Relaxed surfaces of Mn6SiB2 (Immm)

Miller indices refer to the conventional cell with roughly a = 6.7 Å, b = 6.9 Å, c = 7.6 Å. A slab's termination, or an adsorbate's site, needn't be the most stable one. Unless it was free, the lattice is the bulk crystal's, which may come from another functional.

A (011) slab (16 B, 48 Mn and 8 Si atoms), relaxed in r2SCAN with the first 26 atoms held:
72
Lattice="6.8675 0 0 0 10.4906 0 0 0 24.3244" pbc="T T F"
Mn 3.434 4.834 10.214
Mn 0 10.079 10.214
B 3.434 2.652 10.617
B 0 7.897 10.617
Mn 2.084 1.028 10.885
Mn 4.783 1.028 10.885
Mn 1.349 6.273 10.885
Mn 5.518 6.273 10.885
Mn 1.466 3.516 11.548
Mn 5.402 3.516 11.548
Mn 1.968 8.761 11.548
Mn 4.899 8.761 11.548
B 0 5.121 11.954
B 3.434 10.367 11.954
Mn 0 1.589 12.371
Mn 3.434 6.834 12.371
Si 3.434 4.461 12.566
Si 0 9.706 12.566
Mn 3.434 2.088 12.762
Mn 0 7.333 12.762
B 0 3.801 13.179
B 3.434 9.046 13.179
Mn 1.968 0.161 13.585
Mn 4.899 0.161 13.585
Mn 1.466 5.406 13.585
Mn 5.402 5.406 13.585
Mn 3.434 2.221 7.047
Si 0 5.019 6.995
Mn 0 7.467 7.047
Si 3.434 10.265 6.995
Mn 0 2.684 7.45
Mn 3.434 7.93 7.45
B 3.434 4.267 8.101
B 0 9.512 8.101
Mn 1.483 0.529 8.344
Mn 5.384 0.529 8.344
Mn 1.95 5.774 8.344
Mn 4.917 5.774 8.344
Mn 2.109 3.041 9.023
Mn 4.758 3.041 9.023
Mn 1.324 8.286 9.023
Mn 5.543 8.286 9.023
B 3.434 1.412 9.273
B 0 6.657 9.273
Mn 0 4.497 9.567
Mn 3.434 9.743 9.567
Si 0 2.042 9.939
Si 3.434 7.287 9.939
Mn 1.341 2.63 14.236
Mn 5.527 2.63 14.236
Mn 2.093 7.875 14.236
Mn 4.774 7.875 14.236
B 0 1.017 14.509
B 3.434 6.263 14.509
Mn 3.434 4.045 14.877
Mn 0 9.29 14.877
Si 3.434 1.603 15.235
Si 0 6.848 15.235
Mn 0 4.398 15.496
Mn 3.434 9.643 15.496
B 0 2.249 15.872
B 3.434 7.494 15.872
Mn 1.327 0.65 16.072
Mn 5.541 0.65 16.072
Mn 2.107 5.895 16.072
Mn 4.761 5.895 16.072
Mn 1.88 3.234 16.703
Mn 4.988 3.234 16.703
Mn 1.554 8.479 16.703
Mn 5.314 8.479 16.703
B 3.434 4.699 16.937
B 0 9.944 16.937
